Relaxed structures from a DFT study of these cases:
- Mo(CO)6 adsorbed on a full inhibitor layer of butyl(dimethylamino)dimethylsilane (bound by SiMe2(nBu)(NMe2) → SiC8H20N* + ½ H2; 2.0 per nm²) on bare W(110)
- the reaction Mo(CO)6 → Mo(CO)6* (between the inhibitors) at a full inhibitor layer of butyl(dimethylamino)dimethylsilane (bound by SiMe2(nBu)(NMe2) → SiC8H20N* + ½ H2; 2.0 per nm²) on bare W(110)
- Mo(CO)6 adsorbed on a full inhibitor layer of butyl(dimethylamino)dimethylsilane (bound by SiMe2(nBu)(NMe2) → SiC8H20N* + ½ H2; 2.0 per nm²), less one molecule per cell, on bare W(110)
- the reaction Mo(CO)6 → Mo(CO)5* + CO* at a full inhibitor layer of butyl(dimethylamino)dimethylsilane (bound by SiMe2(nBu)(NMe2) → SiC8H20N* + ½ H2; 2.0 per nm²), less one molecule per cell, on bare W(110)

They can include metastable forms and reference structures, such as a clean host or a free molecule. Learned potentials proposed many of the starting structures, and made any amorphous part.

A slab (C30H60MoN3O6Si3W84), relaxed in r2SCAN+rVV10 with the first 42 atoms held:
187
Lattice="12.9382 0 0 -5.9863 11.47 0 0 0 30" pbc="T T F"
W 3.862 0.273 6
W 11.586 0.819 6
W 6.373 1.365 6
W 1.159 1.912 6
W 8.883 2.458 6
W 3.669 3.004 6
W -1.545 3.55 6
W 6.179 4.096 6
W 0.965 4.643 6
W 8.69 5.189 6
W 3.476 5.735 6
W -1.738 6.281 6
W 5.986 6.827 6
W 0.772 7.374 6
W 8.497 7.92 6
W 3.283 8.466 6
W -1.931 9.012 6
W 5.793 9.558 6
W 0.579 10.104 6
W -4.635 10.651 6
W 3.09 11.197 6
W 0 0 8.235
W 7.724 0.546 8.235
W 2.51 1.092 8.235
W 10.235 1.639 8.235
W 5.021 2.185 8.235
W -0.193 2.731 8.235
W 7.531 3.277 8.235
W 2.317 3.823 8.235
W 10.042 4.37 8.235
W 4.828 4.916 8.235
W -0.386 5.462 8.235
W 7.338 6.008 8.235
W 2.124 6.554 8.235
W -3.09 7.101 8.235
W 4.635 7.647 8.235
W -0.579 8.193 8.235
W 7.145 8.739 8.235
W 1.931 9.285 8.235
W -3.283 9.832 8.235
W 4.441 10.378 8.235
W -0.772 10.924 8.235
W 3.849 0.261 10.466
W 11.587 0.827 10.485
W 6.371 1.361 10.456
W 1.15 1.901 10.474
W 8.881 2.463 10.463
W 3.673 3.016 10.469
W -1.557 3.548 10.476
W 6.182 4.093 10.46
W 0.967 4.651 10.48
W 8.702 5.202 10.467
W 3.479 5.739 10.487
W -1.717 6.292 10.481
W 5.986 6.814 10.476
W 0.773 7.368 10.471
W 8.497 7.93 10.478
W 3.279 8.455 10.478
W -1.937 9.002 10.482
W 5.799 9.561 10.486
W 0.572 10.086 10.473
W -4.64 10.646 10.461
W 3.099 11.212 10.466
W 7.696 0.545 12.614
W 2.535 1.085 12.593
W 5.024 2.153 12.614
W -0.167 2.737 12.65
W 7.534 3.282 12.567
W 2.334 3.823 12.631
W 10.035 4.407 12.625
W -0.36 5.462 12.62
W 7.331 6.002 12.619
W 7.111 8.741 12.635
W 1.933 9.321 12.586
W 4.438 10.408 12.638
W -0.802 10.913 12.612
W 12.903 0.03 12.704
W 10.176 1.653 12.719
W 4.867 4.852 12.721
W 2.194 6.532 12.711
W -3.13 7.111 12.663
W 4.641 7.669 12.664
W -0.56 8.214 12.747
W -3.272 9.823 12.69
C -0.037 1.25 14.606
C 3.339 7.052 14.631
C -3.511 8.604 14.586
H -0.158 2.389 14.679
H 4.452 7.326 14.671
H -3.343 7.471 14.686
H 2.061 3.486 14.983
H 4.558 10.002 14.964
H 0.904 1.131 15.147
N 10.075 1.769 15.106
H 9.423 3.778 15.111
N 4.967 4.698 15.108
H -4.492 8.692 15.082
H 8.577 0.265 15.189
H 4.187 2.722 15.22
H 5.955 2.839 15.217
H 7.059 4.911 15.174
H 2.932 7.881 15.217
N -0.61 8.338 15.15
H 4.741 0.012 15.277
H 7.985 1.933 15.31
H 0.382 6.494 15.256
H 0.52 10.13 15.317
H -1.772 3.58 15.385
H 6.181 6.428 15.414
H 1.461 8.645 15.354
H 2.741 0.974 15.528
H -1.373 6.375 15.451
C 8.785 1.252 15.616
C 10.187 3.155 15.607
C 5.034 3.303 15.59
C 6.172 5.361 15.644
Si 11.471 0.773 15.696
Si 3.462 5.521 15.685
C -0.494 6.97 15.709
C 0.535 9.108 15.69
Si -2.131 9.158 15.723
C 2.114 4.226 15.802
H 1.121 4.668 15.878
C 4.907 10.473 15.905
H 6.029 8.624 16.002
C -1.798 10.973 16.079
C 2.895 0.282 16.368
H -3.974 11.095 16.358
H 6.967 10.003 16.501
H 4.013 10.498 16.543
C 5.961 9.565 16.563
H 8.789 1.181 16.712
H 10.008 3.192 16.69
H 5.05 3.269 16.69
H 2.299 3.648 16.715
H 6.241 5.219 16.731
O 8.817 5.772 16.766
H -0.366 6.995 16.799
H 0.526 9.105 16.791
H -1.144 10.985 16.961
C 11.895 1.337 17.446
H -0.656 2.358 17.462
C 3.719 6.017 17.492
H -2.545 7.424 17.503
H 2.287 7.632 17.536
C -2.437 8.503 17.464
H 4.579 6.687 17.596
C 2.886 1.067 17.678
H 2.017 1.734 17.679
H 3.772 1.71 17.718
H -0.253 0.691 17.843
C 8.9 5.442 17.857
H 1.591 6.07 17.909
H -3.354 8.944 17.861
C 5.631 9.266 18.022
H 11.05 1.274 18.138
H 3.955 5.121 18.082
C 2.477 6.695 18.076
H 6.761 7.42 18.126
H -1.625 8.785 18.142
H 4.634 8.812 18.063
H 5.555 10.205 18.582
C 6.647 8.352 18.688
H 7.629 8.828 18.735
C 2.832 0.195 18.925
H -4.054 11.042 18.925
H -2.294 10.997 18.995
O -0.68 4.6 19.062
O 8.569 1.81 19.216
C 8.802 2.916 19.396
C -1.781 4.685 19.36
C 2.567 7.002 19.567
H 1.221 8.703 19.561
H 6.353 8.096 19.708
H 2.811 0.804 19.831
Mo 9.163 4.889 19.812
H 3.468 7.596 19.763
H 0.428 7.161 19.884
H 2.696 6.064 20.118
C 1.335 7.743 20.073
C 7.151 5.114 20.176
O 6.028 5.224 20.356
C -3.458 6.853 20.352
O -3.288 7.926 20.7
H 1.387 7.942 21.144
C 9.514 4.36 21.769
O 9.72 4.067 22.852

A slab (C30H60MoN3O6Si3W84), relaxed in r2SCAN+rVV10 with the first 42 atoms held:
187
Lattice="12.9382 0 0 -5.9863 11.47 0 0 0 30" pbc="T T F"
W 3.862 0.273 6
W 11.586 0.819 6
W 6.373 1.365 6
W 1.159 1.912 6
W 8.883 2.458 6
W 3.669 3.004 6
W -1.545 3.55 6
W 6.179 4.096 6
W 0.965 4.643 6
W 8.69 5.189 6
W 3.476 5.735 6
W -1.738 6.281 6
W 5.986 6.827 6
W 0.772 7.374 6
W 8.497 7.92 6
W 3.283 8.466 6
W -1.931 9.012 6
W 5.793 9.558 6
W 0.579 10.104 6
W -4.635 10.651 6
W 3.09 11.197 6
W 0 0 8.235
W 7.724 0.546 8.235
W 2.51 1.092 8.235
W 10.235 1.639 8.235
W 5.021 2.185 8.235
W -0.193 2.731 8.235
W 7.531 3.277 8.235
W 2.317 3.823 8.235
W 10.042 4.37 8.235
W 4.828 4.916 8.235
W -0.386 5.462 8.235
W 7.338 6.008 8.235
W 2.124 6.554 8.235
W -3.09 7.101 8.235
W 4.635 7.647 8.235
W -0.579 8.193 8.235
W 7.145 8.739 8.235
W 1.931 9.285 8.235
W -3.283 9.832 8.235
W 4.441 10.378 8.235
W -0.772 10.924 8.235
W 3.856 0.269 10.469
W 11.587 0.828 10.482
W 6.374 1.364 10.467
W 1.162 1.908 10.465
W 8.882 2.45 10.473
W 3.676 3.017 10.482
W -1.568 3.545 10.459
W 6.184 4.089 10.465
W 0.972 4.66 10.473
W 8.696 5.187 10.468
W 3.478 5.742 10.485
W -1.713 6.289 10.461
W 5.984 6.813 10.478
W 0.77 7.379 10.472
W 8.492 7.925 10.465
W 3.275 8.455 10.48
W -1.938 9.005 10.483
W 5.791 9.555 10.469
W 0.572 10.087 10.486
W -4.639 10.652 10.476
W 3.097 11.213 10.477
W 7.722 0.547 12.635
W 5.013 2.161 12.624
W -0.156 2.767 12.584
W 7.553 3.25 12.609
W 2.365 3.889 12.637
W 10.037 4.373 12.61
W -0.358 5.478 12.6
W 7.328 5.955 12.612
W -3.133 7.076 12.605
W 1.914 9.326 12.61
W 4.458 10.404 12.619
W -0.817 10.921 12.622
W 12.915 0.007 12.659
W 2.497 1.101 12.655
W 4.878 4.874 12.739
W 2.168 6.559 12.716
W 4.634 7.69 12.66
W 7.14 8.726 12.653
W -3.279 9.833 12.663
W 10.245 1.617 12.792
W -0.61 8.226 12.772
C 0.511 1.338 14.37
C -3.851 8.516 14.375
H 0.321 2.48 14.485
H -3.679 7.362 14.489
C 3.24 7.149 14.632
H 4.313 7.55 14.689
H 1.528 1.295 14.838
H 8.062 8.554 14.827
H 2.307 3.464 14.857
N 5.03 4.919 15.119
N 10.567 1.671 15.202
H 7.095 5.363 15.165
H 2.735 7.952 15.18
N -0.978 8.222 15.2
H 4.502 2.862 15.303
H 9.603 3.544 15.34
H -1.565 3.638 15.314
H 0.055 6.396 15.32
H 6.042 6.787 15.329
H 6.235 3.213 15.413
H -1.706 6.228 15.352
H 0.133 10.012 15.504
H 3.379 11.412 15.536
H 8.508 1.481 15.62
C 6.158 5.742 15.612
H 1.067 8.522 15.57
H 5.157 10.062 15.613
H -1.682 11.269 15.575
Si 12.159 0.875 15.662
C 10.525 3.069 15.699
C 5.239 3.571 15.692
C 2.205 4.202 15.677
H 1.175 4.556 15.682
Si 3.447 5.607 15.666
C -0.872 6.834 15.711
Si -2.583 8.967 15.689
H 6.878 10.043 15.712
C 0.119 8.981 15.849
C 9.442 0.973 15.879
H -3.349 11.244 16.012
C 5.995 10.538 16.136
C -2.391 10.755 16.232
H 6.071 0.824 16.374
H 2.369 3.607 16.585
H 6.252 5.659 16.7
H 10.53 3.093 16.797
H 5.174 3.603 16.789
H -0.84 6.817 16.806
H 0.032 8.944 16.944
H 9.567 1 16.973
H -3.456 7.015 17.011
H 0.045 2.791 17.053
C -0.168 1.737 17.225
C -3.164 8.046 17.233
H 6.562 8.22 17.397
C 6.04 0.906 17.465
H 0.773 1.262 17.524
C 3.531 6.018 17.515
H 1.429 6.567 17.453
H 2.52 7.928 17.539
H 4.83 8.438 17.506
H 4.007 1.636 17.576
H -4.046 8.561 17.629
C 5.931 10.257 17.639
H 6.523 1.849 17.731
O 8.042 4.183 17.689
C -2.037 10.956 17.718
H 4.471 6.487 17.81
H 6.649 0.094 17.875
C 2.356 6.914 17.927
C 5.78 8.773 17.932
C 4.616 0.831 18.006
H -2.422 8.027 18.035
H -0.853 1.654 18.072
H 3.474 5.074 18.072
H -1.363 10.169 18.075
H 6.837 10.631 18.13
H 5.097 10.797 18.103
H -2.947 10.856 18.319
O -0.448 4.89 18.508
C 8.709 4.265 18.614
H 4.633 0.997 19.088
C -1.384 4.684 19.133
H 0.036 7.587 19.301
C 2.118 6.993 19.431
C 5.844 8.451 19.418
H 1.157 8.939 19.446
H 5.71 7.384 19.612
H 1.92 5.985 19.812
C 0.96 7.918 19.785
H 6.81 8.746 19.837
H 3.034 7.334 19.925
H 5.068 8.989 19.969
O 10.241 1.172 20.062
C 10.137 2.308 20.137
Mo 9.891 4.339 20.286
C 9.592 6.367 20.482
O -3.521 7.486 20.625
H 0.779 7.954 20.861
C 8.231 4.021 21.455
C -1.851 4.362 21.959
O 7.305 3.847 22.099
O -1.182 4.373 22.884

A slab (C24H60N3Si3W84), relaxed in r2SCAN+rVV10 with the first 42 atoms held:
174
Lattice="12.9382 0 0 -5.9863 11.47 0 0 0 30" pbc="T T F"
W 3.862 0.273 6
W 11.586 0.819 6
W 6.373 1.365 6
W 1.159 1.912 6
W 8.883 2.458 6
W 3.669 3.004 6
W -1.545 3.55 6
W 6.179 4.096 6
W 0.965 4.643 6
W 8.69 5.189 6
W 3.476 5.735 6
W -1.738 6.281 6
W 5.986 6.827 6
W 0.772 7.374 6
W 8.497 7.92 6
W 3.283 8.466 6
W -1.931 9.012 6
W 5.793 9.558 6
W 0.579 10.104 6
W -4.635 10.651 6
W 3.09 11.197 6
W 0 0 8.235
W 7.724 0.546 8.235
W 2.51 1.092 8.235
W 10.235 1.639 8.235
W 5.021 2.185 8.235
W -0.193 2.731 8.235
W 7.531 3.277 8.235
W 2.317 3.823 8.235
W 10.042 4.37 8.235
W 4.828 4.916 8.235
W -0.386 5.462 8.235
W 7.338 6.008 8.235
W 2.124 6.554 8.235
W -3.09 7.101 8.235
W 4.635 7.647 8.235
W -0.579 8.193 8.235
W 7.145 8.739 8.235
W 1.931 9.285 8.235
W -3.283 9.832 8.235
W 4.441 10.378 8.235
W -0.772 10.924 8.235
W 3.855 0.269 10.469
W 11.587 0.828 10.482
W 6.373 1.363 10.467
W 1.162 1.908 10.465
W 8.882 2.45 10.47
W 3.676 3.017 10.48
W -1.567 3.545 10.458
W 6.184 4.089 10.464
W 0.972 4.661 10.473
W 8.697 5.188 10.466
W 3.479 5.743 10.486
W -1.713 6.289 10.461
W 5.984 6.815 10.479
W 0.771 7.379 10.473
W 8.492 7.926 10.466
W 3.275 8.454 10.48
W -1.938 9.005 10.483
W 5.791 9.555 10.471
W 0.571 10.087 10.486
W -4.641 10.651 10.477
W 3.097 11.212 10.475
W 7.719 0.547 12.633
W 5.012 2.158 12.623
W -0.159 2.768 12.586
W 7.552 3.251 12.604
W 2.365 3.886 12.635
W 10.038 4.375 12.609
W -0.357 5.478 12.601
W 7.329 5.956 12.612
W -3.133 7.077 12.606
W 1.915 9.325 12.608
W 4.457 10.402 12.617
W -0.817 10.919 12.625
W 12.913 0.012 12.666
W 2.497 1.102 12.652
W 4.88 4.873 12.734
W 2.172 6.559 12.72
W 4.639 7.689 12.665
W 7.14 8.728 12.658
W -3.278 9.836 12.662
W 10.242 1.617 12.784
W -0.609 8.223 12.773
C 0.482 1.354 14.39
C -3.852 8.526 14.374
H 0.305 2.501 14.489
H -3.679 7.374 14.492
C 3.261 7.136 14.638
H 4.338 7.528 14.692
H 8.061 8.567 14.827
H 1.495 1.31 14.86
H 2.317 3.458 14.868
N 5.041 4.886 15.124
H 7.11 5.303 15.147
N 10.517 1.665 15.192
H 2.762 7.941 15.187
N -0.992 8.203 15.216
H 4.47 2.838 15.274
H 9.488 3.502 15.301
H -1.687 3.658 15.321
H -0.001 6.355 15.331
H 6.209 3.15 15.38
H -1.764 6.226 15.35
H 6.081 6.733 15.392
H 8.457 1.394 15.549
H 0.166 9.962 15.523
H 3.39 11.361 15.505
C 6.188 5.675 15.628
H 1.058 8.446 15.589
H 5.194 10.074 15.625
H -1.617 11.258 15.563
Si 12.124 0.916 15.68
C 10.415 3.061 15.689
C 5.223 3.525 15.671
C 2.21 4.202 15.683
H 1.183 4.566 15.661
Si 3.466 5.593 15.669
C -0.92 6.811 15.72
Si -2.583 8.982 15.689
C 9.403 0.926 15.842
H 6.911 10.109 15.787
C 0.124 8.931 15.868
H -3.29 11.288 15.979
C 5.997 10.581 16.173
C -2.35 10.771 16.214
H 6.109 0.826 16.37
H 2.35 3.613 16.598
H 6.301 5.548 16.714
H 10.391 3.091 16.786
H 5.161 3.539 16.769
H -0.897 6.784 16.817
H 9.493 0.968 16.938
H -3.514 7.071 17.029
H 0.034 8.896 16.963
H -0.073 2.881 17.061
C -0.25 1.82 17.24
C -3.207 8.098 17.238
C 6.08 0.899 17.461
C 3.569 6.005 17.515
H 1.44 6.444 17.523
H 2.463 7.858 17.528
H 6.506 8.27 17.457
H 0.702 1.382 17.559
H 4.054 1.647 17.58
H 4.774 8.501 17.553
H -4.09 8.639 17.594
H 6.574 1.833 17.738
C 5.887 10.315 17.675
C -2.01 10.968 17.703
H 4.494 6.518 17.785
H 6.68 0.077 17.863
C 4.656 0.833 18.001
C 2.367 6.85 17.951
C 5.725 8.834 17.982
H 11.992 1.725 18.078
H 3.569 5.06 18.075
H -2.49 8.079 18.063
H -1.349 10.172 18.065
H 5.038 10.859 18.109
H 6.778 10.695 18.188
H -2.927 10.879 18.293
H 4.674 0.989 19.085
H 0.079 7.479 19.403
C 2.186 6.966 19.46
C 5.777 8.526 19.471
H 1.155 8.875 19.456
H 5.639 7.462 19.673
C 1.01 7.859 19.834
H 2.043 5.964 19.881
H 3.107 7.356 19.904
H 6.741 8.821 19.893
H 5 9.071 20.013
H 0.874 7.922 20.915

A slab (C30H60MoN3O6Si3W84), relaxed in r2SCAN+rVV10 with the first 42 atoms held:
187
Lattice="12.9382 0 0 -5.9863 11.47 0 0 0 30" pbc="T T F"
W 3.862 0.273 6
W 11.586 0.819 6
W 6.373 1.365 6
W 1.159 1.912 6
W 8.883 2.458 6
W 3.669 3.004 6
W -1.545 3.55 6
W 6.179 4.096 6
W 0.965 4.643 6
W 8.69 5.189 6
W 3.476 5.735 6
W -1.738 6.281 6
W 5.986 6.827 6
W 0.772 7.374 6
W 8.497 7.92 6
W 3.283 8.466 6
W -1.931 9.012 6
W 5.793 9.558 6
W 0.579 10.104 6
W -4.635 10.651 6
W 3.09 11.197 6
W 0 0 8.235
W 7.724 0.546 8.235
W 2.51 1.092 8.235
W 10.235 1.639 8.235
W 5.021 2.185 8.235
W -0.193 2.731 8.235
W 7.531 3.277 8.235
W 2.317 3.823 8.235
W 10.042 4.37 8.235
W 4.828 4.916 8.235
W -0.386 5.462 8.235
W 7.338 6.008 8.235
W 2.124 6.554 8.235
W -3.09 7.101 8.235
W 4.635 7.647 8.235
W -0.579 8.193 8.235
W 7.145 8.739 8.235
W 1.931 9.285 8.235
W -3.283 9.832 8.235
W 4.441 10.378 8.235
W -0.772 10.924 8.235
W 3.64 3.005 10.45
W 3.129 11.194 10.423
W 3.865 0.259 10.475
W 11.582 0.823 10.495
W 6.373 1.379 10.464
W 1.147 1.915 10.476
W 8.881 2.469 10.502
W -1.549 3.548 10.487
W 6.168 4.096 10.451
W 0.951 4.644 10.496
W 8.686 5.182 10.488
W 3.473 5.738 10.481
W -1.721 6.291 10.486
W 5.995 6.819 10.456
W 0.772 7.368 10.466
W 8.506 7.923 10.46
W 3.298 8.459 10.483
W -1.929 9.018 10.484
W 5.799 9.53 10.46
W 0.58 10.098 10.481
W -4.63 10.663 10.456
W 7.764 0.464 12.635
W 5.028 2.218 12.589
W 4.853 4.864 12.601
W -0.337 5.49 12.619
W 7.288 6.023 12.634
W -3.136 7.147 12.624
W 7.112 8.732 12.565
W 1.888 9.261 12.561
W -5.977 11.466 12.595
W 2.434 1.099 12.663
W 10.231 1.681 12.725
W 2.37 3.81 12.654
W 10.056 4.472 12.69
W 2.186 6.498 12.695
W 4.62 7.615 12.736
W -3.266 9.86 12.683
W 4.428 10.358 12.695
W -0.84 10.914 12.685
W -0.237 2.708 12.757
W 7.519 3.292 12.795
W -0.572 8.248 12.762
C 6.473 1.28 14
C 9.57 0.328 14.188
O 5.202 0.882 14.295
C 8.74 3.755 14.369
C -3.492 8.629 14.539
C 2.588 2.231 14.578
H -3.423 7.481 14.605
H 2.454 3.356 14.681
C 3.609 7.273 14.721
O 4.068 10.673 14.698
O 9.622 4.53 14.848
H 7.413 6.5 14.841
H 2.579 6.784 14.767
H 3.571 2.091 15.037
H 3.4 8.315 15.007
H -4.485 8.777 14.982
H 6.808 11.162 15.045
N -0.134 2.712 15.121
H -0.882 4.632 15.147
H 1.433 8.861 15.148
H 0.892 4.564 15.202
H 0.493 6.609 15.243
H 6.462 7.973 15.239
N -0.628 8.379 15.161
Mo 8.135 1.708 15.316
H -4.438 10.849 15.273
H -1.263 6.399 15.412
H 0.357 10.252 15.388
H 11.379 1.192 15.543
H 10.766 2.855 15.479
C -0.023 4.107 15.568
C 0.507 9.202 15.631
Si 1.224 1.696 15.722
C -0.415 7.02 15.688
C 6.92 7.085 15.69
C -5.285 11.357 15.738
C 11.586 2.226 15.791
H 4.001 4.079 15.906
Si -2.215 8.962 15.872
H -1.866 11.459 15.996
C 6.498 2.09 16.336
Si 4.27 6.497 16.33
H 7.764 7.387 16.319
N 5.992 6.313 16.406
C 8.335 0.177 16.545
H 2.487 4.818 16.458
H 7.187 4.595 16.569
C 3.568 4.801 16.597
H -0.08 4.19 16.662
H 0.651 9.095 16.711
C -2.06 10.64 16.689
H -0.312 7.019 16.779
O 5.51 2.232 16.918
H 11.693 2.328 16.878
C 8.959 2.688 16.873
H 5.206 10.462 16.928
H -2.947 6.817 16.998
H 7.51 9.599 16.971
C 7.338 10.677 17.085
H -3.072 10.796 17.075
C 6.642 5.298 17.21
C -2.708 7.838 17.306
O 2.527 10.821 17.334
C 1.545 2.151 17.513
H 3.704 8.619 17.502
H -0.119 11.073 17.548
H 3.758 4.439 17.61
H 1.588 7.153 17.573
C 5.934 10.849 17.648
H 1.746 3.208 17.665
H 11.683 0.438 17.778
O 9.282 3.25 17.824
H 5.922 4.73 17.795
C 3.705 7.56 17.781
H -3.611 8.27 17.751
H -4.882 11.009 17.844
H 2.427 1.607 17.858
H 7.367 5.751 17.899
C -1.084 10.69 17.885
H -1.968 7.78 18.105
H 0.713 1.858 18.158
H -0.88 9.687 18.28
C 2.345 7.172 18.365
H 4.465 7.457 18.565
H 4.204 1.087 18.686
H 2.391 6.146 18.749
H 6.078 9.091 18.908
C 4.423 0.08 19.048
C 5.795 10.144 18.99
H 1.724 9.101 19.089
H -0.22 7.492 19.379
H 4.769 10.185 19.359
H -2.503 11.141 19.44
C 1.863 8.09 19.484
H 6.446 10.604 19.739
H 6.389 0.609 19.78
C 0.575 7.59 20.124
C 5.466 0.16 20.154
H 2.649 8.167 20.244
H -0.271 10.636 20.533
H 0.716 6.604 20.573
H 0.216 8.262 20.904
H 5.118 0.761 20.996

A slab (C30H60MoN3O6Si3W84), relaxed in r2SCAN+rVV10 with the first 42 atoms held:
187
Lattice="12.9382 0 0 -5.9863 11.47 0 0 0 30" pbc="T T F"
W 3.862 0.273 6
W 11.586 0.819 6
W 6.373 1.365 6
W 1.159 1.912 6
W 8.883 2.458 6
W 3.669 3.004 6
W -1.545 3.55 6
W 6.179 4.096 6
W 0.965 4.643 6
W 8.69 5.189 6
W 3.476 5.735 6
W -1.738 6.281 6
W 5.986 6.827 6
W 0.772 7.374 6
W 8.497 7.92 6
W 3.283 8.466 6
W -1.931 9.012 6
W 5.793 9.558 6
W 0.579 10.104 6
W -4.635 10.651 6
W 3.09 11.197 6
W 0 0 8.235
W 7.724 0.546 8.235
W 2.51 1.092 8.235
W 10.235 1.639 8.235
W 5.021 2.185 8.235
W -0.193 2.731 8.235
W 7.531 3.277 8.235
W 2.317 3.823 8.235
W 10.042 4.37 8.235
W 4.828 4.916 8.235
W -0.386 5.462 8.235
W 7.338 6.008 8.235
W 2.124 6.554 8.235
W -3.09 7.101 8.235
W 4.635 7.647 8.235
W -0.579 8.193 8.235
W 7.145 8.739 8.235
W 1.931 9.285 8.235
W -3.283 9.832 8.235
W 4.441 10.378 8.235
W -0.772 10.924 8.235
W 3.644 3.005 10.449
W 3.129 11.196 10.421
W 3.865 0.257 10.476
W 11.583 0.823 10.495
W 6.374 1.377 10.464
W 1.148 1.914 10.475
W 8.882 2.47 10.495
W -1.551 3.546 10.488
W 6.168 4.095 10.45
W 0.952 4.644 10.493
W 8.686 5.185 10.487
W 3.476 5.738 10.481
W -1.72 6.291 10.489
W 5.996 6.821 10.455
W 0.77 7.364 10.469
W 8.505 7.926 10.46
W 3.297 8.458 10.484
W -1.93 9.015 10.486
W 5.798 9.532 10.464
W 0.579 10.094 10.478
W -4.631 10.663 10.459
W 0.01 0.003 12.601
W 7.758 0.469 12.617
W 5.033 2.217 12.588
W 2.378 3.813 12.645
W 4.861 4.864 12.606
W -0.333 5.487 12.628
W 7.293 6.026 12.618
W -3.136 7.15 12.628
W 7.115 8.733 12.57
W 1.89 9.268 12.56
W 2.436 1.101 12.665
W 10.225 1.674 12.732
W -0.235 2.712 12.746
W 10.052 4.476 12.685
W 2.186 6.497 12.695
W 4.619 7.618 12.738
W -3.27 9.859 12.69
W 4.426 10.354 12.69
W -0.842 10.911 12.679
W 7.525 3.294 12.782
W -0.576 8.239 12.771
C 6.475 1.247 13.995
C 9.68 0.346 14.239
O 5.202 0.874 14.294
C 8.747 3.752 14.372
C -3.515 8.631 14.55
C 2.598 2.246 14.579
H -3.406 7.487 14.615
H 2.503 3.379 14.67
C 3.585 7.27 14.713
O 4.135 10.697 14.736
O 9.612 4.554 14.839
H 2.571 6.748 14.753
H -0.743 4.768 14.917
H 7.59 6.38 14.932
H 3.578 2.091 15.039
H 3.346 8.303 15.011
H -4.51 8.751 15.003
N -0.113 2.804 15.09
H 1.02 4.604 15.142
H 6.463 7.765 15.121
H 1.406 8.999 15.137
H 6.706 11.288 15.058
N -0.631 8.421 15.186
Mo 8.149 1.729 15.293
H 0.571 6.708 15.346
H 0.267 10.35 15.305
H -4.552 10.878 15.261
C 0.052 4.216 15.445
H 10.798 3.039 15.492
H 11.363 1.362 15.624
H -1.16 6.438 15.638
C 0.463 9.323 15.6
Si 1.213 1.754 15.718
C 6.926 6.929 15.658
C -5.364 11.433 15.736
C 11.607 2.399 15.812
C -0.329 7.116 15.806
Si -2.236 8.987 15.879
H 4.073 0.016 15.959
H 3.638 4.128 16.176
N 5.955 6.071 16.238
C 6.494 2.157 16.267
Si 4.282 6.521 16.318
H 7.619 7.337 16.408
C 8.299 0.169 16.493
H -0.105 4.386 16.52
H 0.609 9.28 16.682
C -2.112 10.682 16.668
O 5.482 2.318 16.799
C 3.374 4.975 16.808
H 2.297 5.139 16.754
H -1.188 2.553 16.888
C 9.001 2.614 16.89
H 7.362 4.653 16.865
H -0.164 7.218 16.885
H 7.244 9.679 16.945
H -2.971 6.854 17.015
H -3.133 10.838 17.03
H 5.099 10.83 17.141
C 7.248 10.768 17.089
C 6.549 5.255 17.283
C -2.722 7.872 17.322
O 2.485 10.796 17.265
H 4.243 8.772 17.406
C 1.534 2.227 17.501
H -0.181 11.126 17.547
H 1.62 3.301 17.651
H 5.82 4.577 17.718
C 4.038 7.747 17.731
H 1.894 8.004 17.729
H 2.485 1.791 17.811
H 3.6 4.695 17.84
H -3.623 8.311 17.766
H -4.876 10.97 17.794
C 5.938 11.144 17.769
H 11.839 0.757 17.87
O 9.328 3.102 17.881
C -1.158 10.771 17.879
H 6.977 5.876 18.086
H -1.978 7.809 18.119
H 0.767 1.843 18.176
H -0.981 9.782 18.316
C 2.675 7.679 18.424
H 4.816 7.499 18.467
H 4.197 1.224 18.593
H 2.439 6.639 18.676
C 4.344 0.219 18.996
H 5.967 9.437 19.114
C 5.842 10.521 19.155
H -2.619 11.345 19.356
H 2.717 9.564 19.461
H 4.875 10.724 19.618
C 2.573 8.508 19.701
H 0.408 8.588 19.746
H 6.311 0.635 19.798
H 6.62 10.921 19.812
C 5.336 0.284 20.148
H 3.391 8.227 20.373
C 1.237 8.308 20.403
H -0.503 10.77 20.598
H 1.093 7.262 20.687
H 4.998 0.964 20.932
H 1.158 8.913 21.308
